Relaxed structures: Immm LiC(011) on Pm-3m Mg3NF3(100)

5 cells of LiC(011) on 4 of Mg3NF3(100), with [11-1] along [010]; the film is strained by +4.4% and +4.2% in the plane and −1.4% along its normal. The learned potential PET-MAD placed the film on the substrate, for up to three pairs of terminations. DFT then relaxed up to 6 Å on each side of the interface, with the rest of the substrate held and the rest of the film rigid, and the same atoms of each slab alone.

The interface (60 C, 60 F, 60 Li, 60 Mg and 20 N atoms), relaxed in r2SCAN+rVV10:
260
Lattice="4.1812 0 0 0 16.7249 0 0 0 53.76" pbc="T T F"
F 4.177 4.178 6.838
F 4.177 8.36 6.838
F 4.177 12.541 6.838
F 4.177 16.722 6.838
Mg 4.176 2.087 7.048
Mg 2.086 4.178 7.049
Mg 4.176 6.269 7.048
Mg 2.086 8.359 7.049
Mg 4.176 10.45 7.048
Mg 2.086 12.54 7.049
Mg 4.176 14.631 7.048
Mg 2.086 16.722 7.049
N 2.085 2.088 7.087
N 2.085 6.269 7.087
N 2.085 10.45 7.087
N 2.085 14.631 7.087
Mg 2.087 2.088 9.179
F 4.178 2.087 9.185
F 2.086 4.179 9.186
Mg 2.087 6.269 9.179
F 4.178 6.269 9.185
F 2.086 8.36 9.186
F 4.178 10.45 9.185
Mg 2.087 10.45 9.179
F 2.086 12.541 9.186
Mg 2.087 14.632 9.179
F 4.178 14.631 9.185
F 2.086 16.723 9.186
F 0 0 11.292
Mg 2.091 -0.001 11.279
N 2.09 2.089 11.288
Mg 4.18 2.089 11.281
F 0 4.181 11.292
Mg 2.091 4.18 11.279
N 2.09 6.271 11.288
Mg 4.18 6.27 11.281
F 0 8.362 11.292
Mg 2.091 8.361 11.279
N 2.09 10.452 11.288
Mg 4.18 10.451 11.281
F 0 12.543 11.292
Mg 2.091 12.542 11.279
N 2.09 14.633 11.288
Mg 4.18 14.633 11.281
F 2.091 0 13.382
F 0 2.091 13.382
Mg 2.091 2.091 13.382
F 2.091 4.181 13.382
F 0 6.272 13.382
Mg 2.091 6.272 13.382
F 2.091 8.363 13.382
F 0 10.453 13.382
Mg 2.091 10.453 13.382
F 2.091 12.544 13.382
F 0 14.634 13.382
Mg 2.091 14.634 13.382
F 0 0 15.473
Mg 2.091 0 15.473
Mg 0 2.091 15.473
N 2.091 2.091 15.473
F 0 4.181 15.473
Mg 2.091 4.181 15.473
Mg 0 6.272 15.473
N 2.091 6.272 15.473
F 0 8.363 15.473
Mg 2.091 8.363 15.473
Mg 0 10.453 15.473
N 2.091 10.453 15.473
F 0 12.544 15.473
Mg 2.091 12.544 15.473
Mg 0 14.634 15.473
N 2.091 14.634 15.473
F 2.091 0 17.564
F 0 2.091 17.564
Mg 2.091 2.091 17.564
F 2.091 4.181 17.564
F 0 6.272 17.564
Mg 2.091 6.272 17.564
F 2.091 8.363 17.564
F 0 10.453 17.564
Mg 2.091 10.453 17.564
F 2.091 12.544 17.564
F 0 14.634 17.564
Mg 2.091 14.634 17.564
F 0 0 19.654
Mg 2.091 0 19.654
Mg 0 2.091 19.654
N 2.091 2.091 19.654
F 0 4.181 19.654
Mg 2.091 4.181 19.654
Mg 0 6.272 19.654
N 2.091 6.272 19.654
F 0 8.363 19.654
Mg 2.091 8.363 19.654
Mg 0 10.453 19.654
N 2.091 10.453 19.654
F 0 12.544 19.654
Mg 2.091 12.544 19.654
Mg 0 14.634 19.654
N 2.091 14.634 19.654
Mg 2.066 2.095 21.736
F 4.158 2.085 21.735
F 2.074 4.187 21.744
F 0.031 14.623 21.744
Mg 2.123 14.631 21.741
F 2.101 16.72 21.728
Mg 2.089 6.29 21.767
F 4.179 6.289 21.761
F 2.092 8.374 21.784
Mg 2.089 10.438 21.777
F 4.181 10.447 21.785
F 2.101 12.534 21.764
Mg 2.116 0.009 23.797
N 2.046 2.076 23.815
Mg 4.138 2.091 23.833
Mg 2.053 4.162 23.825
F 4.145 4.164 23.799
F 0.017 12.545 23.846
Mg 0.061 14.634 23.832
N 2.15 14.656 23.828
F 0.025 16.715 23.832
N 2.086 6.26 23.87
Mg 4.177 6.256 23.884
F 0.005 8.373 23.918
Mg 2.096 8.354 23.949
N 2.089 10.463 23.914
Mg 4.18 10.452 23.891
Mg 2.108 12.564 23.857
F 2.283 0.021 25.931
Mg 1.972 2.043 25.908
F 4.048 2.111 25.887
F 1.892 4.061 25.944
F 0.006 6.11 25.911
F 2.038 12.655 25.916
F 0.142 14.545 25.944
Mg 2.269 14.739 25.905
Mg 2.104 6.153 25.959
F 2.161 8.382 26.048
Mg 2.066 10.54 26.006
F 4.155 10.53 26.09
Li 0.855 13.298 27.371
Li 0.772 4.048 27.549
Li 3.192 0.455 27.734
Li 2.248 7.913 27.874
Li 3.985 10.399 28.007
C 1.386 1.774 28.159
C 2.188 5.768 28.156
C 2.421 14.81 28.156
C 1.922 11.258 28.262
C 0.392 8.366 28.63
C 0.556 1.896 29.09
C 1.176 11.842 29.081
C 3.042 15.277 29.136
C 2.231 5.048 29.175
C 3.611 8.685 29.352
Li 0.051 6.338 29.526
Li 3.254 12.945 29.598
Li 0.873 16.19 29.618
Li 2.663 2.936 29.678
Li 1.754 9.557 29.815
Li 0.251 1.957 31.317
Li 1.907 5.246 31.324
Li 0.993 12.007 31.324
Li 2.804 15.406 31.336
Li 3.548 8.645 31.466
C 2.473 2.907 31.849
C 4.113 6.289 31.799
C 3.235 12.988 31.765
C 0.796 16.338 31.82
C 1.688 9.635 31.894
C 1.657 3.325 32.701
C 3.329 6.67 32.701
C 0.82 10.015 32.701
C 2.493 13.36 32.701
C 4.165 16.705 32.701
Li 2.178 1.035 33.123
Li 3.85 4.38 33.123
Li 1.342 7.725 33.123
Li 3.014 11.07 33.123
Li 0.505 14.415 33.123
Li 3.915 0.152 34.855
Li 1.407 3.497 34.855
Li 3.079 6.842 34.855
Li 0.57 10.187 34.855
Li 2.243 13.532 34.855
C 1.932 1.198 35.281
C 3.605 4.543 35.281
C 1.096 7.888 35.281
C 2.768 11.233 35.281
C 0.26 14.578 35.281
C 1.161 1.482 36.224
C 2.833 4.827 36.224
C 0.324 8.172 36.224
C 1.997 11.517 36.224
C 3.669 14.862 36.224
Li 3.354 2.538 36.646
Li 0.846 5.883 36.646
Li 2.518 9.227 36.646
Li 0.009 12.572 36.646
Li 1.682 15.917 36.646
Li 0.91 1.654 38.378
Li 2.583 4.999 38.378
Li 0.074 8.344 38.378
Li 1.747 11.689 38.378
Li 3.419 15.034 38.378
C 3.109 2.7 38.803
C 0.6 6.045 38.803
C 2.272 9.39 38.803
C 3.945 12.735 38.803
C 1.436 16.08 38.803
C 2.337 2.984 39.746
C 4.01 6.329 39.746
C 1.501 9.674 39.746
C 3.173 13.019 39.746
C 0.665 16.364 39.746
Li 2.858 0.695 40.169
Li 0.35 4.04 40.169
Li 2.022 7.385 40.169
Li 3.695 10.73 40.169
Li 1.186 14.075 40.169
Li 2.087 3.157 41.9
Li 3.76 6.502 41.9
Li 1.251 9.847 41.9
Li 2.923 13.192 41.9
Li 0.414 16.537 41.9
C 2.613 0.858 42.326
C 0.104 4.202 42.326
C 1.776 7.547 42.326
C 3.449 10.892 42.326
C 0.94 14.237 42.326
C 1.797 1.237 43.192
C 3.469 4.582 43.192
C 0.961 7.927 43.192
C 2.633 11.272 43.192
C 0.124 14.617 43.192
Li 4.028 2.214 43.644
Li 1.519 5.559 43.644
Li 3.192 8.904 43.644
Li 0.683 12.249 43.644
Li 2.356 15.594 43.644
Li 1.583 1.331 45.382
Li 3.256 4.676 45.382
Li 0.747 8.021 45.382
Li 2.419 11.366 45.382
Li 4.092 14.711 45.382
C 3.838 2.294 45.843
C 1.329 5.639 45.843
C 3.002 8.984 45.843
C 0.493 12.329 45.843
C 2.166 15.674 45.843
C 2.957 2.733 46.613
C 0.448 6.078 46.613
C 2.12 9.423 46.613
C 3.793 12.768 46.613
C 1.284 16.113 46.613
Li 3.579 0.328 46.953
Li 1.07 3.672 46.953
Li 2.742 7.017 46.953
Li 0.234 10.362 46.953
Li 1.906 13.707 46.953

The strained slab of Immm LiC(011) alone (60 C and 60 Li atoms), relaxed in r2SCAN+rVV10:
120
Lattice="4.1812 0 0 0 16.7249 0 0 0 32" pbc="T T F"
Li 3.186 0.497 6.553
Li 0.677 3.841 6.553
Li 2.35 7.186 6.553
Li 4.022 10.531 6.553
Li 1.513 13.877 6.553
C 1.313 1.433 6.907
C 2.986 4.778 6.907
C 0.477 8.123 6.907
C 2.149 11.468 6.907
C 3.821 14.813 6.907
C 0.419 1.879 7.661
C 2.092 5.224 7.661
C 3.764 8.569 7.661
C 1.255 11.914 7.661
C 2.928 15.26 7.661
Li 2.687 2.837 8.144
Li 0.179 6.181 8.144
Li 1.851 9.527 8.144
Li 3.524 12.872 8.144
Li 1.015 16.217 8.144
Li 0.23 1.968 9.858
Li 1.902 5.313 9.858
Li 3.575 8.658 9.858
Li 1.066 12.003 9.858
Li 2.739 15.348 9.858
C 2.459 2.946 10.313
C 4.131 6.291 10.313
C 1.622 9.636 10.313
C 3.295 12.981 10.313
C 0.786 16.326 10.313
C 1.652 3.328 11.19
C 3.325 6.673 11.19
C 0.816 10.018 11.19
C 2.488 13.363 11.19
C 4.161 16.708 11.19
Li 2.173 1.039 11.612
Li 3.846 4.384 11.612
Li 1.337 7.729 11.612
Li 3.01 11.074 11.612
Li 0.501 14.419 11.612
Li 3.911 0.156 13.344
Li 1.402 3.501 13.344
Li 3.075 6.846 13.344
Li 0.566 10.191 13.344
Li 2.238 13.536 13.344
C 1.928 1.201 13.769
C 3.6 4.546 13.769
C 1.091 7.891 13.769
C 2.764 11.236 13.769
C 0.255 14.581 13.769
C 1.156 1.486 14.712
C 2.829 4.831 14.712
C 0.32 8.176 14.712
C 1.992 11.521 14.712
C 3.665 14.866 14.712
Li 3.35 2.541 15.134
Li 0.841 5.886 15.134
Li 2.514 9.231 15.134
Li 0.005 12.576 15.134
Li 1.677 15.921 15.134
Li 0.906 1.658 16.866
Li 2.579 5.003 16.866
Li 0.07 8.348 16.866
Li 1.742 11.693 16.866
Li 3.415 15.038 16.866
C 3.104 2.704 17.292
C 0.596 6.049 17.292
C 2.268 9.394 17.292
C 3.941 12.739 17.292
C 1.432 16.084 17.292
C 2.333 2.988 18.235
C 4.005 6.333 18.235
C 1.496 9.678 18.235
C 3.169 13.023 18.235
C 0.66 16.368 18.235
Li 2.854 0.699 18.657
Li 0.345 4.043 18.657
Li 2.018 7.388 18.657
Li 3.69 10.733 18.657
Li 1.181 14.078 18.657
Li 2.083 3.16 20.389
Li 3.755 6.505 20.389
Li 1.246 9.85 20.389
Li 2.919 13.195 20.389
Li 0.41 16.54 20.389
C 2.608 0.861 20.814
C 0.1 4.206 20.814
C 1.772 7.551 20.814
C 3.445 10.896 20.814
C 0.936 14.241 20.814
C 1.792 1.24 21.681
C 3.465 4.585 21.681
C 0.956 7.93 21.681
C 2.628 11.275 21.681
C 0.12 14.62 21.681
Li 4.024 2.218 22.132
Li 1.515 5.563 22.132
Li 3.187 8.908 22.132
Li 0.679 12.253 22.132
Li 2.351 15.598 22.132
Li 1.579 1.335 23.871
Li 3.251 4.68 23.871
Li 0.742 8.025 23.871
Li 2.415 11.37 23.871
Li 4.087 14.715 23.871
C 3.834 2.298 24.332
C 1.325 5.643 24.332
C 2.997 8.988 24.332
C 0.489 12.333 24.332
C 2.161 15.678 24.332
C 2.952 2.736 25.101
C 0.444 6.081 25.101
C 2.116 9.426 25.101
C 3.788 12.771 25.101
C 1.28 16.116 25.101
Li 3.574 0.331 25.442
Li 1.065 3.676 25.442
Li 2.738 7.021 25.442
Li 0.229 10.366 25.442
Li 1.902 13.711 25.442

The interface (60 C, 60 F, 60 Li, 60 Mg and 20 N atoms), relaxed in r2SCAN+rVV10:
260
Lattice="4.1812 0 0 0 16.7249 0 0 0 53.76" pbc="T T F"
F 4.176 2.088 6.794
F 2.084 4.179 6.793
F 4.176 6.27 6.794
F 2.084 8.361 6.793
F 4.176 10.451 6.794
F 2.084 12.542 6.793
F 4.176 14.632 6.794
F 2.084 16.723 6.793
Mg 2.087 2.087 6.863
Mg 2.087 6.268 6.863
Mg 2.087 10.449 6.863
Mg 2.087 14.631 6.863
N 2.087 2.088 8.916
Mg 4.178 2.087 8.89
Mg 2.085 4.179 8.889
F 4.178 4.179 8.928
N 2.087 6.269 8.916
Mg 4.178 6.269 8.89
Mg 2.085 8.36 8.889
F 4.178 8.361 8.928
Mg 4.178 10.45 8.89
N 2.087 10.451 8.916
Mg 2.085 12.541 8.889
F 4.178 12.542 8.928
N 2.087 14.632 8.916
Mg 4.178 14.631 8.89
Mg 2.085 16.723 8.889
F 4.178 16.723 8.928
F 2.087 -0.001 11.008
Mg 2.089 2.089 11.007
F 4.179 2.089 11.008
F 2.087 4.18 11.008
Mg 2.089 6.271 11.007
F 4.179 6.271 11.008
F 2.087 8.362 11.008
Mg 2.089 10.452 11.007
F 4.179 10.452 11.008
F 2.087 12.543 11.008
Mg 2.089 14.633 11.007
F 4.179 14.633 11.008
F 0 0 13.103
Mg 2.091 0 13.103
Mg 0 2.091 13.103
N 2.091 2.091 13.103
F 0 4.181 13.103
Mg 2.091 4.181 13.103
Mg 0 6.272 13.103
N 2.091 6.272 13.103
F 0 8.363 13.103
Mg 2.091 8.363 13.103
Mg 0 10.453 13.103
N 2.091 10.453 13.103
F 0 12.544 13.103
Mg 2.091 12.544 13.103
Mg 0 14.634 13.103
N 2.091 14.634 13.103
F 2.091 0 15.194
F 0 2.091 15.194
Mg 2.091 2.091 15.194
F 2.091 4.181 15.194
F 0 6.272 15.194
Mg 2.091 6.272 15.194
F 2.091 8.363 15.194
F 0 10.453 15.194
Mg 2.091 10.453 15.194
F 2.091 12.544 15.194
F 0 14.634 15.194
Mg 2.091 14.634 15.194
F 0 0 17.285
Mg 2.091 0 17.285
Mg 0 2.091 17.285
N 2.091 2.091 17.285
F 0 4.181 17.285
Mg 2.091 4.181 17.285
Mg 0 6.272 17.285
N 2.091 6.272 17.285
F 0 8.363 17.285
Mg 2.091 8.363 17.285
Mg 0 10.453 17.285
N 2.091 10.453 17.285
F 0 12.544 17.285
Mg 2.091 12.544 17.285
Mg 0 14.634 17.285
N 2.091 14.634 17.285
F 2.091 0 19.375
F 0 2.091 19.375
Mg 2.091 2.091 19.375
F 2.091 4.181 19.375
F 0 6.272 19.375
Mg 2.091 6.272 19.375
F 2.091 8.363 19.375
F 0 10.453 19.375
Mg 2.091 10.453 19.375
F 2.091 12.544 19.375
F 0 14.634 19.375
Mg 2.091 14.634 19.375
Mg 2.095 0.002 21.471
Mg 0.008 2.098 21.45
N 2.098 2.088 21.462
Mg 2.089 4.19 21.463
F 4.18 4.169 21.457
N 2.082 6.268 21.48
Mg 4.173 6.274 21.509
Mg 2.082 8.355 21.492
F 4.173 8.376 21.482
Mg 4.173 10.448 21.489
N 2.082 10.467 21.487
Mg 2.087 12.542 21.473
F 4.178 12.553 21.489
Mg 0.001 14.633 21.476
N 2.092 14.629 21.487
F 0.005 16.716 21.477
F 0.025 2.113 23.548
Mg 2.119 2.151 23.545
F 2.069 8.375 23.548
F 2.108 16.721 23.537
F 2.081 4.153 23.566
Mg 2.068 6.189 23.613
F 4.159 6.244 23.57
Mg 2.068 10.499 23.593
F 4.159 10.503 23.604
F 0.005 14.597 23.624
Mg 2.095 14.604 23.59
F 2.086 12.573 23.662
F 0.03 0.035 25.514
Mg 2.123 0.034 25.544
Mg 2.055 8.311 25.54
Mg 0.045 2.122 25.564
F 4.147 8.352 25.615
N 2.134 2.064 25.679
N 2.048 6.265 25.702
N 2.056 10.436 25.68
Mg 4.15 10.353 25.743
Mg 0.012 14.733 25.691
N 2.101 14.707 25.749
F 4.149 4.143 25.756
Mg 2.059 4.18 25.91
Mg 4.133 6.281 25.892
Mg 2.087 12.577 25.869
F 4.181 12.586 26.049
Li 2.134 10.335 27.583
Li 2.405 1.973 27.651
Li 1.872 6.08 27.713
Li 2.1 15.105 27.895
Li 0.096 12.248 27.982
C 1.731 3.935 28.213
C 2.15 12.787 28.246
C 3.996 6.598 28.279
C 4.153 10.174 28.281
C 3.403 0.27 28.679
C 0.092 16.09 28.674
C 1.499 3.224 29.216
C 3.243 6.85 29.246
C 0.696 10.108 29.296
C 2.449 13.27 29.36
Li 3.686 4.506 29.471
Li 1.54 1.056 29.693
Li 1.161 7.818 29.695
Li 0.218 14.317 29.824
Li 2.636 10.977 29.901
Li 3.672 0.041 31.301
Li 1.279 3.429 31.355
Li 2.947 6.79 31.371
Li 0.491 10.073 31.489
Li 2.19 13.484 31.496
C 1.763 0.974 31.848
C 3.49 4.43 31.838
C 1.03 7.776 31.887
C 0.22 14.44 31.923
C 2.757 11.076 31.965
C 1.046 1.438 32.762
C 2.718 4.783 32.762
C 0.209 8.128 32.762
C 1.882 11.473 32.762
C 3.554 14.818 32.762
Li 3.239 2.494 33.184
Li 0.731 5.839 33.184
Li 2.403 9.184 33.184
Li 4.076 12.529 33.184
Li 1.567 15.874 33.184
Li 0.796 1.611 34.916
Li 2.468 4.955 34.916
Li 4.141 8.3 34.916
Li 1.632 11.646 34.916
Li 3.304 14.991 34.916
C 2.994 2.656 35.342
C 0.485 6.001 35.342
C 2.158 9.346 35.342
C 3.83 12.691 35.342
C 1.321 16.036 35.342
C 2.222 2.941 36.285
C 3.895 6.285 36.285
C 1.386 9.63 36.285
C 3.058 12.976 36.285
C 0.55 16.32 36.285
Li 2.744 0.651 36.707
Li 0.235 3.996 36.707
Li 1.907 7.341 36.707
Li 3.58 10.686 36.707
Li 1.071 14.031 36.707
Li 1.972 3.113 38.439
Li 3.645 6.458 38.439
Li 1.136 9.803 38.439
Li 2.808 13.148 38.439
Li 0.3 16.493 38.439
C 2.498 0.814 38.864
C 4.17 4.159 38.864
C 1.662 7.503 38.864
C 3.334 10.848 38.864
C 0.825 14.194 38.864
C 1.726 1.098 39.808
C 3.399 4.443 39.808
C 0.89 7.788 39.808
C 2.562 11.133 39.808
C 0.054 14.478 39.808
Li 3.92 2.153 40.23
Li 1.411 5.498 40.23
Li 3.084 8.843 40.23
Li 0.575 12.188 40.23
Li 2.248 15.533 40.23
Li 1.476 1.27 41.962
Li 3.149 4.615 41.962
Li 0.64 7.96 41.962
Li 2.312 11.305 41.962
Li 3.985 14.65 41.962
C 3.674 2.316 42.387
C 1.166 5.661 42.387
C 2.838 9.006 42.387
C 0.329 12.351 42.387
C 2.002 15.696 42.387
C 2.858 2.695 43.253
C 0.35 6.04 43.253
C 2.022 9.385 43.253
C 3.695 12.73 43.253
C 1.186 16.075 43.253
Li 3.417 0.328 43.705
Li 0.908 3.673 43.705
Li 2.581 7.018 43.705
Li 0.072 10.363 43.705
Li 1.745 13.708 43.705
Li 2.645 2.79 45.443
Li 0.136 6.135 45.443
Li 1.808 9.48 45.443
Li 3.481 12.825 45.443
Li 0.972 16.17 45.443
C 3.227 0.408 45.904
C 0.718 3.753 45.904
C 2.391 7.098 45.904
C 4.063 10.443 45.904
C 1.555 13.788 45.904
C 2.346 0.846 46.674
C 4.018 4.191 46.674
C 1.51 7.536 46.674
C 3.182 10.881 46.674
C 0.673 14.226 46.674
Li 0.459 1.786 47.014
Li 2.131 5.131 47.014
Li 3.804 8.476 47.014
Li 1.295 11.821 47.014
Li 2.968 15.166 47.014
